Relaxed structures: amorphous La52Ti31Hf17 oxide

A learned potential made each cell by melting and quenching, and DFT then relaxed it at 0 K.

A cell of the glass, with its volume free (Hf6La18O61Ti11), relaxed in r2SCAN+rVV10:
96
Lattice="11.103 0 0 0 11.103 0 0 0 11.103" pbc="T T T"
O 1.95 3.137 0.068
O 7.684 9.721 0.369
La 2.628 9.792 0.555
O 7.342 5.592 0.746
O 10.432 5.705 0.758
Ti 1.664 5.005 0.896
La 8.524 0.741 0.976
O 4.942 1.983 1.202
O 10.386 2.251 1.247
O 3.413 5.024 1.259
O 5.012 10.255 1.268
Hf 1.183 1.916 1.502
La 7.009 7.954 1.587
La 5.642 4.152 1.783
O 1.757 6.864 1.832
O 4.835 7.125 1.855
O 7.659 2.747 1.959
O 2.872 0.676 2.055
La 10.75 8.108 2.185
O 1.057 3.916 2.324
Ti 4.884 0.591 2.423
La 9.574 4.171 2.618
O 9.318 10.02 2.561
O 1.422 9.66 2.836
Ti 3.387 6.686 2.859
O 8.744 6.795 2.869
O 6.769 0.335 2.994
O 1.079 1.464 3.6
O 5.248 2.245 3.712
Ti 7.162 2.248 3.743
O 7.089 4.319 3.693
Ti 2.136 11.009 3.752
O 8.855 1.357 3.896
O 3.738 5.205 3.857
O 7.389 8.749 3.93
Ti 8.313 10.538 3.97
O 4.014 10.913 4.126
O 3.414 7.832 4.269
La 2.144 3.582 4.457
O 10.668 3.788 4.639
O 10.402 7.529 4.592
Ti 8.575 7.299 4.698
La 5.37 9.059 5.165
O 9.582 10.35 5.338
O 7.192 2.658 5.622
Hf 6.777 4.721 5.627
O 8.682 5.596 5.562
O 6.103 6.621 5.58
O 1.312 10.824 5.562
La 10.369 1.632 5.699
O 6.881 10.779 5.697
O 1.523 5.181 5.936
La 5.055 1.492 6.039
O 2.662 2.001 6.199
La 3.606 6.325 6.216
O 4.872 4.123 6.346
Hf 10.622 5.123 6.264
La 0.244 8.745 6.313
O 8.266 8.234 6.408
Ti 2.092 0.473 7.057
Hf 8.347 10.207 7.079
O 3.755 10.79 7.11
O 8.838 1.026 7.29
O 2.228 7.917 7.337
O 10.341 3.603 7.434
O 10.744 6.72 7.436
O 4.801 8.403 7.389
O 7.046 4.641 7.84
O 0.745 1.299 8.146
O 5.324 2.284 8.234
La 6.963 7.281 8.192
O 10.094 9.656 8.155
Ti 5.329 4.213 8.255
O 4.642 5.919 8.323
Ti 3.336 9.124 8.286
O 1.635 10.119 8.376
O 7.051 9.74 8.509
La 7.829 2.307 8.788
La 0.401 7.324 9.48
Hf 0.021 10.787 9.521
La 0.102 3.043 9.583
O 8.897 6.864 9.7
O 4.131 10.467 9.792
O 9.715 1.043 9.948
O 2.812 8.173 9.908
O 9.046 3.884 10.088
La 4.154 1.8 10.233
O 5.097 4.062 10.15
O 1.604 5.488 10.208
O 6.635 0.949 10.336
O 5.904 7.967 10.315
Hf 6.13 10.059 10.258
La 4.17 6.397 10.527
Ti 8.855 5.518 10.844
O 0.183 9.222 10.92
O 1.317 0.599 10.959

A cell of the glass, with its volume free (Hf6La20O64Ti11), relaxed in r2SCAN+rVV10:
101
Lattice="11.353 0 0 0 11.353 0 0 0 11.353" pbc="T T T"
Ti 2.369 5.131 0.15
La 10.318 0.139 0.774
O 2.848 6.663 0.928
O 8.624 7.921 0.881
Ti 7.674 9.488 0.968
La 5.098 0.144 1.245
O 6.671 1.862 1.242
La 10.448 3.693 1.287
O 1.177 11.294 1.298
O 1.545 4.038 1.372
O 3.228 9.712 1.363
O 3.368 1.553 1.81
La 5.929 4.286 1.86
O 6.183 9.218 2.011
O 9.983 5.858 2.142
O 8.475 10.552 2.208
Ti 9.858 7.626 2.317
O 0.017 8.519 2.479
O 10.22 1.833 2.687
O 8.246 3.99 2.7
La 2.434 7.734 2.95
Hf 2.351 0.077 2.968
O 6.835 6.173 3.054
La 7.927 1.655 3.344
O 4.363 5.193 3.406
O 5.773 2.594 3.743
La 2.707 3.602 3.714
Ti 8.508 5.504 3.73
O 8.944 7.557 3.907
O 4.214 11.308 3.898
O 1.479 1.457 3.979
O 1.602 5.951 4.058
O 1.922 9.788 4.131
O 4.535 7.96 4.19
La 6.952 9.308 4.223
Hf 5.514 6.259 4.641
O 6.822 0.138 4.847
O 10.081 4.896 4.779
La 10.913 2.384 5.072
Hf 5.08 1.356 5.178
La 11.169 9.724 5.333
O 7.534 5.542 5.368
Hf 0.366 5.681 5.53
O 8.638 2.318 5.625
O 3.746 2.788 5.655
O 1.271 3.842 5.658
O 8.772 9.66 5.775
La 3.599 9.62 5.864
O 11.123 7.532 6.056
O 6.271 7.821 6.201
O 10.877 0.462 6.317
O 4.936 5.372 6.41
La 8.768 7.466 6.716
O 4.239 0.206 6.844
La 8.391 0.41 6.942
O 6.183 1.892 6.872
O 1.599 9.865 7.038
La 7.247 3.928 7.112
O 3.338 7.65 7.117
La 2.973 4.054 7.439
O 0.91 5.599 7.571
Hf 5.117 6.991 7.712
O 9.442 5.527 8.049
O 10.546 9.369 8.005
La 0.878 0.276 8.291
O 11.007 3.12 8.275
Hf 4.926 1.348 8.394
La 1.34 7.835 8.368
O 6.574 11.069 8.404
O 2.918 1.988 8.632
O 5.162 3.458 8.7
O 6.596 5.763 8.684
Ti 10.99 4.836 8.85
O 8.199 8.337 8.943
O 9.989 0.636 8.959
O 8.048 2.449 8.988
O 5.478 8.521 9.037
O 3.988 5.992 9.245
Ti 6.888 9.65 9.403
Ti 9.844 2.273 9.63
Ti 9.994 9.078 9.649
Ti 5.286 4.896 9.945
O 10.564 7.39 9.901
O 1.276 4.961 10.069
La 8.325 6.169 10.323
O 2.452 8.558 10.305
O 5.518 1.269 10.366
O 9.915 4.384 10.395
O 2.803 11.266 10.35
O 0.156 10.065 10.465
O 8.626 10.142 10.702
Ti 7.126 2.212 10.776
O 0.063 1.985 10.865
O 6.877 3.972 10.922
La 2.356 2.094 11.101
O 6.169 9.918 11.075
O 8.927 1.946 11.343
O 3.942 4.132 11.269
O 5.926 6.171 11.294
La 4.549 8.027 11.25
Ti 1.941 10.033 11.283

A cell of the glass, with its volume free (Hf6La18O61Ti11), relaxed in r2SCAN+rVV10:
96
Lattice="11.1773 0 0 0 11.1773 0 0 0 11.1773" pbc="T T T"
La 7.488 3.565 0.307
Hf 7.07 10.363 0.269
O 3.555 8.495 0.407
La 3.941 1.632 0.637
La 2.929 5.262 0.585
O 5.079 6.436 0.686
Hf 10.391 6.102 0.77
O 2.342 10.665 0.917
La 11.115 2.797 1.037
O 5.415 0.067 1.158
O 10.869 0.226 1.192
O 4.729 3.656 1.31
Hf 6.946 6.979 1.294
O 9.622 4.453 1.778
O 0.856 6.436 1.838
O 9.028 7.142 1.947
O 6.93 8.934 1.885
O 8.043 0.125 2.029
O 1.849 3.673 2.302
Ti 1.104 11.166 2.271
La 9.453 9.457 2.423
La 4.436 9.602 2.398
O 7.141 5.282 2.45
O 2.945 0.923 2.889
O 3.256 5.76 3.096
O 0.435 1.591 3.258
O 5.228 7.455 3.333
O 0.545 9.869 3.334
Ti 8.81 5.172 3.448
Ti 7.144 0.644 3.519
O 5.991 2.037 3.505
La 5.266 4.315 3.497
Hf 1.269 5.395 3.579
Ti 2.123 2.332 3.741
O 10.491 5.785 4.026
O 3.143 8.977 4.204
Ti 3.57 7.22 4.325
O 6.103 10.511 4.319
O 8.585 3.694 4.355
O 3.576 3.225 4.717
O 8.424 0.904 4.762
O 8.92 8.855 4.755
O 1.063 3.784 4.9
O 1.743 6.749 4.998
O 8.016 6.088 5.071
La 6.621 8.062 5.055
O 2.062 1.429 5.443
La 10.369 2.206 5.464
La 4.798 1.246 5.61
La 1.605 10.339 5.643
O 4.517 6.961 5.837
La 10.497 7.298 5.796
O 6.211 3.647 6.055
O 10.706 0.088 6.249
Ti 7.792 4.554 6.231
Ti 2.35 3.333 6.372
La 8.555 10.518 6.527
O 3.947 10.41 6.698
O 9.309 3.827 6.952
O 2.936 4.856 7.083
O 1.018 8.665 7.079
O 6.197 0.541 7.338
O 6.505 8.919 7.343
O 3.619 2.368 7.456
La 2.772 7.113 7.549
O 1.035 2.799 7.609
O 7.212 5.559 7.689
O 0.152 6.314 7.804
O 9.466 8.544 7.795
Ti 5.247 10.1 7.942
La 5.056 4.286 8.144
O 8.637 0.971 8.284
La 10.763 4.232 8.857
Hf 0.027 8.15 8.899
Ti 6.985 1.189 9.037
Ti 2.319 2.059 9.04
La 7.899 7.337 9.055
O 4.087 9.01 9.069
O 4.317 6.24 9.32
O 6.295 2.844 9.486
O 3.08 0.468 9.614
O 0.56 9.993 9.647
O 6.085 10.772 9.614
O 1.848 7.76 9.706
O 3.17 3.306 10.032
La 10.041 0.387 10.076
O 0.804 1.969 10.107
O 10.105 7.02 10.18
Hf 2.468 9.737 10.27
Ti 4.707 7.65 10.441
O 9.468 3.11 10.509
O 6.431 8.305 10.643
O 7.727 1.056 10.785
O 0.53 4.78 11.004
O 7.795 5.839 10.974
O 8.904 9.679 11.007

A cell of the glass, with its volume free (Hf6La18O61Ti11), relaxed in r2SCAN+rVV10:
96
Lattice="11.1475 0 0 0 11.1475 0 0 0 11.1475" pbc="T T T"
O 0.514 2.097 0.171
O 6.744 0.062 0.402
O 0.841 6.372 0.403
O 3.732 0.108 0.497
Ti 5.338 1.079 0.506
O 6.068 3.004 0.535
O 9.922 10.956 0.462
Ti 7.998 3.269 0.855
O 3.072 2.449 0.982
La 1.155 8.879 1.008
La 8.093 9.41 1.017
La 1.427 4.157 1.134
O 1.488 0.052 1.508
La 9.6 6.243 1.488
O 3.635 5.171 1.597
O 5.411 7.639 1.824
O 9.673 3.741 2.143
O 7.718 2.236 2.426
Ti 3.884 6.76 2.415
O 5.105 1.168 2.487
La 10.361 1.152 2.452
Hf 3.031 0.927 2.555
O 7.243 4.839 2.579
La 5.226 3.653 2.743
O 8.284 7.762 2.669
O 2.529 7.871 2.689
O 11.012 7.975 2.767
O 8.613 10.647 2.946
O 1.334 1.818 3.473
O 1.148 4.634 3.481
Ti 8.455 3.627 3.692
O 3.497 2.752 3.998
O 2.788 10.694 3.989
La 6.987 0.652 4.089
O 4.355 6.178 4.079
La 6.763 6.757 4.075
La 1.259 6.789 4.393
La 9.652 9.071 4.358
O 9.232 2.208 4.524
O 10.879 11.045 4.547
Ti 1.942 3.435 4.606
O 8.739 5.259 4.681
O 6.096 9.613 4.725
O 6.672 3.076 4.77
Hf 1.495 0.516 5.229
O 8.038 7.861 5.685
La 4.014 9.613 5.807
O 2.455 4.799 5.861
O 2.72 7.697 5.882
O 8.29 10.63 5.942
O 1.044 2.385 5.953
O 10.692 7.184 5.961
O 3.217 0.685 6.324
O 5.84 5.366 6.254
Ti 9.556 5.802 6.26
Ti 7.096 9.293 6.35
Hf 3.944 6.195 6.365
La 9.83 1.288 6.664
O 5.361 7.887 6.687
Hf 6.315 3.469 6.786
O 10.296 4.275 6.779
O 0.836 10.551 6.946
O 5.734 10.917 7.291
O 7.863 2.293 7.455
O 4.585 2.877 7.49
O 8.716 6.173 7.881
La 1.348 3.751 7.973
Hf 4.157 0.935 8.052
O 7.724 8.923 8.115
O 3.511 6.039 8.298
La 6.477 6.83 8.436
O 3.329 10.172 8.425
Ti 1.577 10.074 8.546
O 6.638 4.393 8.608
O 10.735 2.304 8.729
La 9.977 8.026 8.718
O 0.346 5.83 8.774
O 9.553 11.048 8.866
La 9.004 3.973 8.977
La 7.194 11.048 9.126
O 1.128 8.415 9.198
O 2.699 1.798 9.291
O 5.351 1.366 9.733
Hf 1.944 6.489 9.78
La 4.666 3.935 9.922
O 0.959 11.037 9.989
O 2.365 4.526 10.126
Ti 10.332 0.927 10.18
O 6.199 8.812 10.32
O 5.392 6.183 10.447
O 8.798 2.156 10.745
O 9.491 7.937 10.939
Ti 2.112 1.157 10.968
O 3.164 7.834 11.002
O 8.441 4.823 11.109
Ti 5.006 7.775 11.138

A cell of the glass, with its volume free (Hf6La18O61Ti11), relaxed in r2SCAN+rVV10:
96
Lattice="11.2053 0 0 0 11.2053 0 0 0 11.2053" pbc="T T T"
O 3.449 0.009 0.217
O 5.436 4.469 0.268
O 10.451 8.787 0.361
O 8.223 4.151 0.499
O 2.854 3.824 0.626
La 10.539 4.673 0.591
Hf 7.079 5.858 1.005
O 2.893 8.007 1.237
O 8.911 6.58 1.383
La 9.517 0.036 1.501
La 4.866 9.368 1.548
La 2.24 1.549 1.622
O 0.535 6.43 1.58
O 5.597 7.136 1.552
Ti 4.332 4.112 1.71
O 1.011 10.82 1.79
O 7.167 10.031 1.899
O 7.826 1.468 2.205
Hf 10.298 7.748 2.232
O 4.255 2.592 2.632
O 10.854 1.782 2.653
O 6.325 4.819 2.672
Hf 2.145 6.923 2.821
O 3.797 11.099 2.813
O 3.516 5.344 2.88
O 10.274 4.422 2.951
O 9.474 9.469 3.002
La 8.12 3.4 3.234
La 5.859 0.798 3.363
O 0.788 8.365 3.355
Ti 7.595 9.256 3.475
O 7.655 7.396 3.853
O 5.736 9.146 3.895
La 2.087 10.215 3.885
La 5.376 6.575 4.005
O 3.377 7.99 4.033
O 10.106 6.898 4.209
O 1.838 1.517 4.421
Ti 11.14 1.659 4.385
O 1.232 5.748 4.411
Ti 10.673 5.086 4.519
O 7.643 10.681 4.699
O 9.297 1.568 4.95
O 6.34 2.618 4.857
La 2.648 3.849 4.915
O 11.128 10.992 5.188
O 0.034 3.359 5.305
O 8.798 4.842 5.289
Hf 8.521 6.959 5.632
Ti 9.261 10.824 5.625
O 4.956 0.386 5.685
O 4.228 5.503 5.808
La 0.383 8.162 5.818
O 9.291 8.913 5.947
La 5.011 9.323 6.079
Ti 5.531 2.003 6.323
O 2.52 9.687 6.347
O 3.875 2.624 6.486
O 6.818 7.501 6.536
O 10.26 6.402 6.813
La 9.245 2.894 6.899
La 2.319 0.727 7.113
O 1.931 7.126 7.124
O 8.951 0.332 7.242
O 2.105 4.502 7.163
Ti 3.323 5.834 7.324
O 6.887 2.207 7.651
O 4.284 7.785 7.974
O 5.95 10.511 8.114
O 0.413 1.886 8.163
Ti 2.591 8.507 8.219
O 8.655 4.705 8.424
Ti 9.968 5.939 8.569
O 0.218 9.044 8.655
Hf 7.514 0.434 8.753
O 3.929 5.125 8.946
La 6.816 8.167 8.917
O 2.844 10.274 8.868
O 3.502 1.586 8.965
O 9.202 7.444 9.323
La 2.206 3.561 9.353
O 8.934 1.946 9.476
O 0.049 5.143 9.543
O 8.347 9.973 9.558
Ti 10.714 1.516 9.706
La 6.888 3.601 9.843
O 2.297 7.705 9.791
Ti 10.03 9.108 9.758
Hf 4.516 11.177 9.754
O 6.218 1.117 10.149
O 6.634 6.333 10.265
O 5.105 9.17 10.4
O 10.734 11.051 10.364
La 4.179 6.699 10.681
O 0.394 2.503 10.941
La 1.603 9.587 11.107

A cell of the glass, with its volume free (Hf6La18O61Ti11), relaxed in r2SCAN+rVV10:
96
Lattice="10.9788 0 0 0 10.9788 0 0 0 10.9788" pbc="T T T"
La 4.402 3.875 0.034
O 6.804 8.031 0.019
La 4.468 8.039 0.223
O 3.159 5.902 0.349
O 10.548 0.533 0.535
O 0.64 6.571 0.477
La 0.697 9.172 0.52
O 9.249 9.176 0.738
O 7.797 0.255 0.982
O 4.313 1.426 1.256
Ti 1.778 5.565 1.589
La 1.005 2.033 1.678
Ti 9.365 0.064 1.908
O 2.687 3.754 1.856
O 8.402 5.402 1.941
O 3.323 9.743 1.884
La 6.769 2.091 2.01
O 0.18 4.367 1.986
La 8.037 7.659 2.016
O 5.106 4.069 2.585
O 4.988 7.708 2.634
O 0.236 10.37 2.607
O 5.932 10.761 2.744
O 9.37 1.755 2.752
O 2.225 6.843 2.767
Ti 4.197 0.178 2.895
O 2.711 1.455 3.419
Ti 3.4 8.376 3.399
Ti 3.662 3.223 3.486
O 8.833 9.88 3.455
La 9.461 4.27 3.602
O 5.052 1.796 3.936
O 10.141 7.376 3.919
Ti 10.691 9.278 3.961
La 5.562 5.856 4.237
O 7.383 7.329 4.217
O 1.581 8.841 4.252
O 7.495 3.075 4.415
O 2.346 4.208 4.438
O 4.001 9.994 4.432
La 6.571 9.552 4.757
O 3.767 7.326 4.873
O 0.544 1.923 5.134
La 1.401 6.555 5.186
O 4.781 3.877 5.263
Ti 6.095 2.461 5.35
Ti 8.936 7.122 5.406
O 10.923 4.641 5.497
O 10.718 10.178 5.494
La 2.026 0.023 5.635
La 9.23 1.194 5.608
O 6.816 0.732 5.735
Ti 1.379 3.329 5.853
O 8.426 5.444 5.905
O 8.417 8.645 6.218
O 5.489 6.063 6.627
O 2.918 2.637 6.721
O 10.352 7.067 6.713
O 2.745 5.766 6.958
O 5.879 9.139 6.964
La 3.91 8.07 7.119
O 1.327 8.884 7.249
O 5.928 2.725 7.294
Hf 4.458 4.448 7.316
O 8.869 2.884 7.44
Hf 9.85 4.718 7.373
O 9.407 10.969 7.427
O 0.59 3.399 7.617
Hf 10.015 9.087 7.557
O 3.43 10.396 7.674
La 5.691 0.303 7.919
O 1.236 0.728 8.018
La 6.871 6.922 8.387
Hf 2.119 2.446 8.719
Ti 1.842 9.979 8.688
O 8.293 5.098 8.797
O 10.81 5.549 8.928
O 8.491 8.75 8.929
Hf 7.314 3.295 9.013
O 3.163 4.19 8.968
O 5.741 4.636 8.955
O 4.675 7.187 9.087
La 1.93 6.229 9.213
O 7.542 0.584 9.273
La 10.059 1.243 9.29
O 0.002 9.716 9.313
O 4.015 1.714 9.473
O 2.41 8.535 9.818
O 8.974 3.003 10.249
O 5.337 10.235 10.282
O 1.067 2.776 10.382
Hf 7.626 9.846 10.422
O 2.221 0.012 10.548
Ti 3.965 0.431 10.752
O 6.469 2.955 10.872
La 9.81 4.939 10.924
